Relaxed structures: amorphous Si63H19N18 at 2.310 g/cm³

A learned potential made each cell by melting and quenching, and DFT then relaxed it at 0 K.

A cell of the glass, at a fixed density (H22N20Si72), relaxed in r2SCAN+rVV10:
114
Lattice="11.8664 0 0 0 11.8664 0 0 0 11.8664" pbc="T T T"
N 7.924 3.014 0.039
Si 2.868 9.501 0.279
Si 4.955 10.584 0.278
Si 11.121 8.164 0.508
Si 0.041 1.654 0.662
Si 4.494 7.87 0.771
N 1.719 6.123 0.947
Si 9.747 5.417 1.143
H 8.391 5.982 1.06
H 6.411 6.469 1.324
Si 2.196 1.006 1.425
N 3.966 4.358 1.406
Si 3.362 6.01 1.52
N 10.831 6.706 1.58
Si 8.882 11.25 1.561
Si 11.053 10.329 1.72
Si 8.016 3.19 1.811
Si 7.899 9.16 1.931
Si 1.579 10.61 1.928
N 9.607 3.97 2.14
Si 0.522 6.349 2.245
Si 5.577 9.452 2.195
Si 10.92 2.784 2.448
N 6.612 4.062 2.476
H 4.874 2.099 2.568
Si 6.654 5.802 2.629
Si 4.913 3.561 2.662
H 6.556 0.71 2.762
Si 8.012 1.091 2.807
H 0.308 5.107 3.022
Si 1.409 2.691 3.068
H 7.899 6.271 3.233
N 1.246 7.462 3.343
H 10.344 1.84 3.453
H 5.541 6.199 3.537
Si 2.822 6.707 3.685
Si 1.085 9.119 3.835
H 0.567 11.79 3.834
Si 8.839 8.659 4.075
Si 10.784 9.889 4.115
N 4.149 3.949 4.197
Si 2.436 4.485 4.219
H 9.293 5.555 4.519
Si 5.123 9.781 4.489
Si 1.381 0.928 4.607
H 6.191 2.072 4.644
Si 8.618 0.832 5.023
H 8.173 3.928 5.06
N 4.582 11.25 5.321
Si 9.106 6.726 5.408
Si 3.872 8.002 5.361
Si 7.265 9.862 5.352
N 5.719 2.004 5.546
N 7.298 11.634 5.523
Si 4.574 3.272 5.727
Si 2.943 11.49 5.831
Si 2.036 9.34 5.94
Si 10.331 11.418 5.9
Si 8.907 2.994 5.954
Si 5.801 0.372 6.081
Si 1.065 4.986 6.215
H 3.313 2.758 6.323
Si 0.035 1.212 6.458
Si 11.181 3.393 6.626
H 5.067 4.355 6.607
Si 11.2 6.704 6.582
Si 7.329 6.649 7.095
Si 4.842 6.961 7.224
N 3.058 0.344 7.403
Si 0.38 8.55 7.444
Si 7.352 9.017 7.528
H 6.438 3.448 7.73
N 5.807 0.245 7.843
Si 8.986 10.762 7.842
Si 2.764 5.854 7.896
Si 7.782 2.88 7.998
H 10.947 3.722 8.063
Si 1.567 0.951 8.158
Si 7.377 0.617 8.613
H 10.405 1.665 8.578
H 4.034 2.987 8.559
Si 4.27 11.738 8.555
Si 5.265 8.834 8.67
Si 10.461 6.349 8.825
Si 10.89 9.866 8.832
H 3.048 4.795 8.891
N 4.029 10.073 8.872
Si 8.274 5.628 8.999
Si 1.758 7.593 9.166
N 8.429 3.902 9.258
Si 3.032 2.268 9.387
Si 0.75 11.187 9.64
H 6.305 2.826 9.777
Si 2.593 9.646 9.837
N 3.832 0.797 9.949
Si 10.871 1.975 9.979
H 7.555 6.206 10.179
Si 10.047 8.228 10.279
N 7.353 0.63 10.401
Si 11.544 5.258 10.574
N 2.621 3.174 10.822
Si 9.203 3.469 10.759
H 4.781 4.64 10.792
Si 5.85 8.711 10.923
Si 6.67 2.159 11.036
Si 0.846 3.261 10.963
Si 8.549 11.379 11.135
Si 10.949 11.85 11.164
Si 8.105 9.012 11.336
N 10.073 4.816 11.432
Si 1.006 6.957 11.403
Si 4.118 0.806 11.675
Si 4.106 3.661 11.685
N 5.126 2.23 11.864

A cell of the glass, at a fixed density (H21N21Si71), relaxed in r2SCAN+rVV10:
113
Lattice="11.8407 0 0 0 11.8407 0 0 0 11.8407" pbc="T T T"
Si 8.896 0.004 0.213
H 1.712 6.399 0.517
Si 5.956 9.383 0.465
Si 3.933 2.752 0.585
Si 5.977 1.651 0.709
Si 9.528 6.391 0.747
Si 0.332 10.352 0.737
Si 2.403 11.337 0.682
Si 0.295 2.216 1.153
Si 9.533 8.561 1.215
H 3.943 7.45 1.372
Si 5.419 7.344 1.578
H 1.974 8.49 1.606
H 8.826 3.13 1.709
Si 5.831 11.337 1.702
Si 2.356 2.803 2.236
N 9.458 5.598 2.286
H 1.862 4.152 2.546
Si 8.483 4.221 2.646
Si 3.758 11.655 2.554
Si 9.278 11.839 2.591
N 6.72 4.189 2.72
Si 11.039 10.304 2.723
Si 6.178 2.5 2.851
H 0.972 5.746 2.878
H 3.345 5.591 3.045
Si 1.892 8.415 3.095
N 5.742 6.78 3.187
Si 11.488 1.903 3.347
N 9.838 1.405 3.515
Si 2.161 6.225 3.634
Si 7.25 11.639 3.574
Si 3.961 1.908 3.657
Si 10.207 6.373 3.708
H 7.297 8.532 3.668
Si 5.88 5.193 3.836
Si 11.523 8.363 3.832
H 5.59 7.486 3.904
Si 0.686 11.697 3.929
N 7.197 1.576 3.955
H 4.587 4.534 4.065
Si 2.691 10.361 4.078
H 11.792 3.014 4.296
N 8.843 3.904 4.317
H 11.049 5.32 4.303
H 9.428 9.169 4.404
Si 8.708 2.21 4.558
Si 8.285 8.3 4.743
N 8.878 6.672 4.818
Si 8.332 5.13 5.44
N 6.62 5.2 5.418
Si 7.494 10.816 5.77
Si 1.717 5.869 5.906
Si 4.443 1.837 6.013
Si 0.058 9.188 6.013
Si 11.564 11.474 5.993
H 5.474 2.916 6.063
H 0.258 6.043 6.134
N 9.039 1.961 6.232
H 4.201 5.107 6.19
N 7.647 9.086 6.169
Si 3.695 10.239 6.191
H 2.019 4.461 6.312
Si 9.381 0.259 6.59
Si 5.506 5.579 6.673
Si 5.528 11.672 6.669
N 5.446 7.333 6.797
H 11.252 3.22 6.986
N 9.092 4.773 6.95
N 2.53 6.974 6.958
H 10.195 7.151 7.083
Si 3.888 8.076 7.081
Si 1.615 10.642 7.136
Si 9.781 3.198 7.225
Si 6.842 8.229 7.418
Si 9.401 6.216 7.893
Si 3.39 2.073 8.148
N 7.808 6.912 8.082
N 5.839 4.85 8.206
Si 11.359 8.804 8.186
H 9.569 2.861 8.657
H 3.417 5.34 8.72
Si 2.696 6.618 8.655
N 6.175 9.293 8.653
Si 9.732 0.023 8.844
N 3.733 7.992 8.847
Si 6.144 11.083 8.883
Si 4.984 3.597 9.148
Si 6.891 5.876 9.152
N 10.35 5.935 9.34
Si 1.168 10.167 9.35
Si 4.086 0.216 9.457
Si 1.359 2.284 9.522
Si 0.058 0.39 9.569
Si 11.666 7.096 9.62
Si 9.7 9.659 9.613
N 1.398 6.37 9.731
Si 5.166 8.327 9.727
Si 7.83 0.551 9.998
N 6.05 6.949 10.226
Si 6.662 2.476 10.437
Si 3.247 10.229 10.681
Si 7.775 4.478 10.83
Si 10.083 4.973 10.792
Si 2.81 1.3 11.103
Si 4.08 4.599 11.1
N 4.674 9.255 11.073
Si 0.279 3.733 11.182
Si 1.854 5.477 11.193
Si 11.141 8.73 11.267
Si 8.209 9.61 11.484
Si 5.954 5.908 11.661
Si 11.177 0.421 11.773

A cell of the glass, at a fixed density (H22N20Si72), relaxed in r2SCAN+rVV10:
114
Lattice="11.8664 0 0 0 11.8664 0 0 0 11.8664" pbc="T T T"
Si 11.529 0.623 0.224
N 5.846 6.684 0.152
Si 2.32 3.988 0.283
Si 7.211 5.613 0.33
H 8.67 2.802 0.403
N 3.883 4.725 0.398
Si 7.899 11.615 0.415
Si 10.141 6.687 0.477
Si 5.185 3.591 0.715
H 10.956 4.145 0.925
H 0.323 1.61 1.127
N 8.574 6.242 1.106
Si 5.672 8.081 1.157
Si 1.683 10.08 1.29
Si 8.718 1.734 1.447
N 6.515 4.427 1.355
Si 11.188 10.561 1.454
N 4.583 2.45 1.843
H 7.167 3.82 1.842
Si 4.736 0.68 1.853
Si 1.748 7.825 1.883
N 1.982 3.465 1.984
N 7.154 8.419 1.992
Si 7.549 10.1 2.189
H 7.554 2.017 2.347
H 0.143 5.275 2.539
Si 8.175 7.119 2.539
Si 3.926 7.912 2.698
Si 2.86 11.491 2.775
Si 3.381 3.069 2.912
Si 0.516 3.872 2.881
Si 10.444 2.556 2.968
Si 9.62 10.162 3.172
H 3.951 4.703 3.344
H 7.354 6.235 3.393
Si 5.896 11.2 3.387
Si 0.645 11.357 3.45
H 9.576 3.571 3.667
Si 10.063 7.928 3.689
H 6.854 3.405 3.78
Si 0.538 7.578 3.851
Si 3.933 9.798 4.148
Si 3.907 6.13 4.158
Si 11.093 1 4.57
Si 1.412 9.537 4.732
H 4.191 0.807 4.755
H 6.73 5.178 4.908
Si 9.239 11.597 4.959
Si 7.028 0.459 5.062
Si 3.819 2.2 5.115
Si 6.807 2.772 5.11
Si 0.848 4.013 5.221
Si 1.811 6.148 5.286
Si 5.761 6.069 5.559
H 8.732 4.041 5.665
H 11.302 4.173 5.687
N 5.208 2.992 5.825
Si 9.107 8.191 5.791
N 8.007 3.5 6.124
Si 6.821 8.079 6.154
Si 4.982 9.513 6.3
Si 1.983 2.409 6.502
Si 0.463 0.642 6.553
Si 0.368 10.114 6.687
Si 9.879 10.193 6.657
Si 5.818 11.592 6.933
H 4.608 0.595 7.102
N 5.173 5.449 7.057
H 10.625 5.627 7.08
Si 5.086 3.768 7.384
Si 10.061 6.943 7.475
Si 1.985 6.953 7.471
Si 8.093 3.148 7.804
H 8.373 1.706 7.894
Si 3.804 8.278 7.984
H 0.015 4.065 8.138
Si 0.135 8.184 8.13
H 2.364 4.87 8.329
Si 2.938 3.435 8.379
N 6.506 3.497 8.401
Si 5.248 6.474 8.446
Si 7.276 7.568 8.437
Si 11.151 0.976 8.491
N 8.764 6.67 8.621
Si 9.372 11.332 8.634
N 9.312 3.936 8.737
H 4.977 1.432 8.939
Si 10.9 3.238 8.885
Si 7.055 11.546 8.87
Si 8.99 5.352 9.72
N 4.957 5.372 9.766
Si 7.084 9.414 9.817
Si 6.222 4.157 9.945
Si 0.962 0.499 10.149
Si 3.507 8.793 10.245
Si 4.724 1.611 10.378
Si 2.488 2.29 10.447
Si 0.281 8.48 10.438
N 11.399 3.269 10.528
N 7.58 4.981 10.628
Si 9.013 10.333 10.69
N 10.28 5.772 10.79
Si 1.76 10.234 10.788
H 10.858 2.565 11.03
N 5.635 2.96 11.032
N 3.186 7.206 11.003
Si 4.418 6.046 11.263
Si 5.356 9.607 11.323
Si 11.417 4.685 11.483
N 1.203 5.198 11.609
Si 1.562 6.907 11.631
H 10.235 1.238 11.669
Si 5.623 11.84 11.686
Si 10.373 8.922 11.819

A cell of the glass, at a fixed density (H21N21Si71), relaxed in r2SCAN+rVV10:
113
Lattice="11.8407 0 0 0 11.8407 0 0 0 11.8407" pbc="T T T"
Si 6.619 0.865 0.142
N 1.892 7.861 0.06
N 3.034 11.777 0.059
H 6.325 2.339 0.157
Si 5.801 4.636 0.227
Si 7.563 9.269 0.334
H 1.443 4.38 0.487
Si 4.765 6.661 0.865
Si 1.581 11.622 0.998
H 3.636 9.4 1.074
Si 2.354 8.771 1.457
N 10.427 10.453 1.562
N 1.296 10.078 1.679
Si 5.966 8.445 1.773
Si 8.976 6.35 1.898
Si 2.681 2.33 1.972
Si 11.205 7.004 2.037
Si 9.594 4.062 2.058
Si 8.794 10.41 2.137
Si 5.792 0.256 2.201
N 1.631 0.947 2.281
Si 6.089 3.95 2.518
Si 11.693 9.964 2.608
Si 3.549 6.341 2.844
Si 11.645 4.891 2.925
N 2.658 7.896 2.932
Si 4.728 2.108 3.013
Si 2.08 4.373 3.009
Si 7.906 0.485 3.218
Si 7.36 7.334 3.241
N 11.553 8.328 3.161
Si 5.013 10.12 3.162
H 11.223 1.728 3.423
Si 8.012 2.86 3.415
Si 0.607 0.915 3.65
N 0.045 11.098 3.901
Si 5.675 5.881 4.035
Si 3.191 8.987 4.208
Si 8.37 9.218 4.16
H 9.129 5.805 4.451
Si 6.756 10.814 4.609
Si 10.551 5.658 4.837
Si 11.725 7.669 4.783
N 1.534 1.653 4.933
Si 2.417 3.226 4.987
H 1.27 7.21 5.052
H 3.931 8.039 5.062
Si 4.75 2.632 5.268
N 2.129 9.846 5.293
Si 0.474 10.364 5.38
Si 7.085 3.342 5.64
H 3.534 5.689 5.778
N 11.343 9.007 5.815
H 10.546 4.844 6.06
Si 9.636 9.128 6.144
Si 6.909 5.644 6.16
H 5.503 8.333 6.28
Si 1.429 1.031 6.545
N 0.273 11.601 6.557
Si 2.862 10.311 6.827
Si 6.228 11.318 6.765
N 2.936 0.227 6.922
Si 4.48 1.044 6.931
Si 1.518 3.928 7
H 0.337 4.828 6.993
Si 8.533 7.171 7.013
Si 4.991 9.441 7.133
Si 3.34 6.123 7.186
H 2.402 7.289 7.169
N 9.511 10.483 7.239
H 10.312 3.424 7.267
N 0.914 2.376 7.524
H 9.451 6.214 7.702
Si 10.93 11.373 7.786
H 1.964 9.797 7.881
Si 7.289 2.734 7.976
N 2.644 4.724 8.008
H 7.71 7.785 8.108
Si 8.075 10.987 8.122
Si 11.153 2.595 8.17
N 10.366 1.074 8.309
Si 6.732 4.958 8.595
Si 4.92 6.472 8.828
H 0.29 8.707 8.825
Si 5.334 1.884 8.909
Si 8.752 1.16 9.009
H 10.203 7.765 9.163
Si 5.297 8.737 9.304
H 1.019 0.828 9.437
Si 0.05 10.05 9.416
H 2.897 11.23 9.353
Si 2.763 4.841 9.735
N 3.504 6.392 9.902
Si 7.142 9.931 9.954
H 1.318 10.393 10.067
Si 5.724 11.787 10.122
Si 11.242 3.334 10.392
N 3.96 9.105 10.417
Si 3.682 10.853 10.542
Si 4.368 3.293 10.557
Si 10.384 8.11 10.598
N 10.65 9.855 10.662
Si 0.77 1.478 10.752
Si 7.749 5.092 10.756
Si 0.862 4.943 11.067
Si 3.398 7.614 11.099
Si 8.87 1.027 11.376
Si 2.948 1.759 11.586
Si 9.292 3.352 11.647
Si 8.533 7.154 11.627
Si 0.322 7.117 11.724
N 0.23 0.198 11.816
Si 10.596 11.154 11.822

A cell of the glass, at a fixed density (H22N20Si72), relaxed in r2SCAN+rVV10:
114
Lattice="11.8664 0 0 0 11.8664 0 0 0 11.8664" pbc="T T T"
Si 11.507 3.223 0.004
Si 2.593 8.039 0.241
Si 4.413 4.697 0.342
H 1.251 5.479 0.322
Si 6.713 7.1 0.32
Si 6.117 9.464 0.373
Si 9.999 1.338 0.512
H 11.542 8.723 0.571
Si 10.075 8.952 0.685
Si 5.091 1.086 0.937
Si 1.575 2.197 0.942
Si 1.548 11.77 0.988
H 1.613 8.806 1.074
H 5.472 4.224 1.29
Si 10.239 4.82 1.348
Si 8.489 2.618 1.722
Si 3.606 6.576 1.732
H 9.566 8.037 1.726
Si 9.907 11.121 1.666
Si 0.97 5.453 1.778
H 3.843 10.127 1.752
N 11.241 6.001 2.144
Si 3.601 11.566 2.105
H 1.175 4.116 2.321
H 1.822 2.413 2.397
N 9.622 3.722 2.556
N 2.082 6.448 2.569
Si 6.464 6.636 2.659
Si 6.57 9.567 2.725
Si 0.084 11.291 2.71
Si 6.646 1.556 2.767
N 4.794 7.071 2.954
Si 7.928 11.438 2.984
N 7.371 8.047 3.067
H 4.45 4.382 3.301
H 0.542 10.065 3.437
H 2.482 9.31 3.626
N 6.964 5.263 3.664
H 9.78 8.955 3.675
Si 11.047 6.243 3.859
N 5.346 9.706 3.976
N 6.234 2.589 4.148
Si 1.909 7.12 4.121
Si 4.87 11.429 4.105
Si 10.312 3.54 4.186
Si 5.631 4.217 4.169
Si 8.683 8.084 4.172
N 2.806 8.553 4.225
N 9.406 6.497 4.271
Si 4.486 8.253 4.258
Si 11.743 1.071 4.429
N 11.617 4.732 4.532
N 0.236 7.472 4.476
Si 8.454 5.093 4.663
H 1.899 3.314 4.806
H 5.76 2.021 4.853
N 2.491 5.884 5.179
H 11.038 9.954 5.239
H 3.827 1.962 5.345
Si 1.316 4.565 5.341
Si 8.064 11.237 5.304
H 8.695 2.328 5.451
Si 10.361 11.453 5.557
N 5.135 4.684 5.781
N 4.798 7.497 5.789
Si 11.721 8.54 5.793
Si 3.755 0.57 5.907
Si 3.973 5.974 6.102
Si 7.926 9.048 6.131
Si 1.44 0.314 6.179
N 8.019 5.124 6.346
Si 8.329 1.359 6.537
H 2.922 9.405 6.705
Si 1.517 9.849 6.927
H 10.502 3.561 7.013
N 1.089 4.505 7.034
Si 6.438 4.542 6.97
Si 5.942 8.036 7.028
Si 9.84 8.168 7.15
Si 10.341 0.538 7.637
Si 8.682 6.121 7.685
Si 6.607 2.376 7.822
Si 11.759 3.505 7.815
N 3.462 5.938 7.76
Si 4.732 0.921 8.058
Si 0.714 1.376 8.14
Si 2.162 4.961 8.297
Si 6.515 6.26 8.508
N 7.614 10.42 8.712
H 2.722 3.723 8.902
Si 10.642 9.315 9.04
H 9.382 3.04 9.069
Si 3.832 7.067 9.07
Si 5.02 9.041 9.051
Si 6.026 11.133 9.146
Si 9.201 11.085 9.083
Si 1.073 9.495 9.239
Si 2.827 1.224 9.622
Si 8.077 2.559 9.631
N 1.199 5.723 9.561
Si 7.302 8.881 9.562
Si 9.672 5.821 9.834
Si 11.683 4.648 9.894
Si 1.777 7.331 10.043
Si 9.397 8.089 10.471
Si 5.35 6.13 10.578
Si 2.287 11.03 10.711
Si 8.579 0.615 10.775
Si 4.009 9.524 11.145
Si 6.488 11.648 11.406
Si 3.544 2.521 11.614
H 6.107 3.09 11.605
Si 7.523 3.536 11.633
Si 8.47 5.603 11.793

A cell of the glass, at a fixed density (H21N21Si71), relaxed in r2SCAN+rVV10:
113
Lattice="11.8407 0 0 0 11.8407 0 0 0 11.8407" pbc="T T T"
H 2.939 9.425 0.034
Si 11.066 3.934 0.178
Si 4.127 6.252 0.474
Si 5.571 0.207 0.914
Si 0.867 0.961 0.92
Si 5.315 8.041 1.339
Si 9.308 10.159 1.311
Si 4.702 3.501 1.371
Si 11.738 10.704 1.401
Si 3.34 9.26 1.462
Si 7.835 0.134 1.581
N 3.842 4.979 1.647
N 8.359 4.747 1.699
H 7.536 2.335 1.901
N 11.057 3.752 1.944
Si 6.965 3.685 2.071
N 1.463 1.997 2.225
H 2.249 8.533 2.166
H 0.46 7.228 2.537
Si 4.03 11.2 2.454
N 4.187 2.507 2.739
Si 9.72 4.452 2.751
Si 0.571 3.315 2.914
Si 2.916 1.361 2.969
H 9.376 7.575 3.007
Si 8.662 8.866 3.144
N 1.362 4.831 3.209
Si 3.046 5.259 3.192
H 3.059 6.729 3.41
Si 6.36 8.273 3.461
Si 0.296 6.201 3.605
N 10.447 5.738 3.673
N 6.463 3.705 3.763
Si 8.047 0.084 3.858
Si 0.085 10.81 3.855
Si 4.878 3.158 4.137
N 9.169 3.424 4.058
Si 5.202 10.143 4.285
N 11.837 2.62 4.427
H 6.62 11.12 4.395
N 3.894 4.516 4.508
Si 9.692 10.429 4.536
N 2.431 1.225 4.632
H 7.799 1.319 4.609
Si 0.708 1.063 4.832
Si 7.719 3.892 4.876
N 7.891 5.596 5.149
Si 10.458 3.245 5.171
Si 9.592 5.954 5.189
Si 6.425 6.61 5.189
Si 1.404 9.623 5.441
N 4.923 2.069 5.454
Si 0.93 7.297 5.673
H 9.751 7.325 5.689
Si 4.478 5.37 5.905
Si 3.454 1.304 5.997
H 9.621 10.272 6.022
H 10.016 2.094 6.117
N 10.387 4.673 6.121
Si 3.674 10.013 6.063
H 0.438 0.888 6.292
N 7.461 2.909 6.298
H 6.561 7.501 6.363
H 7.775 9.003 6.664
N 3.891 11.645 6.745
H 8.646 0.51 6.757
Si 5.795 2.703 6.784
H 2.789 2.14 7.018
Si 2.669 6.382 6.989
Si 8.618 1.947 7.123
N 5.15 4.275 7.117
Si 11.361 7.817 7.599
Si 0.475 9.872 7.568
H 6.254 10.956 7.62
Si 10.553 4.855 7.848
Si 3.816 8.353 7.813
Si 7.835 8.467 8.045
Si 5.076 11.782 7.994
N 5.589 1.625 8.128
Si 9.416 6.814 8.462
H 2.094 11.349 8.524
Si 0.919 5.467 8.627
H 7.779 0.918 8.743
Si 4.736 4.418 8.819
Si 9.681 2.939 8.875
H 3.272 4.223 8.954
N 0.552 7.245 8.987
Si 5.758 7.986 9.134
Si 1.941 8.471 9.171
Si 11.209 11.029 9.195
Si 11.467 1.515 9.306
Si 1.705 2.669 9.309
Si 9.072 10.029 9.321
N 4.467 11.167 9.509
Si 5.774 2.568 9.649
Si 2.73 11.175 9.864
Si 7.823 11.816 9.932
Si 5.447 5.988 10.295
Si 7.978 3.147 10.514
Si 5.75 11.027 10.715
Si 1.183 4.51 10.77
H 6.838 5.684 10.767
Si 9.626 6.906 10.828
Si 0.092 7.556 10.775
Si 0.65 9.918 10.921
Si 2.434 1.257 11.059
Si 2.229 6.645 11.073
Si 6.329 8.891 11.235
Si 8.662 8.938 11.315
Si 10.954 1.713 11.507
Si 8.731 1.262 11.646
Si 4.581 1.959 11.55
Si 8.924 4.872 11.832
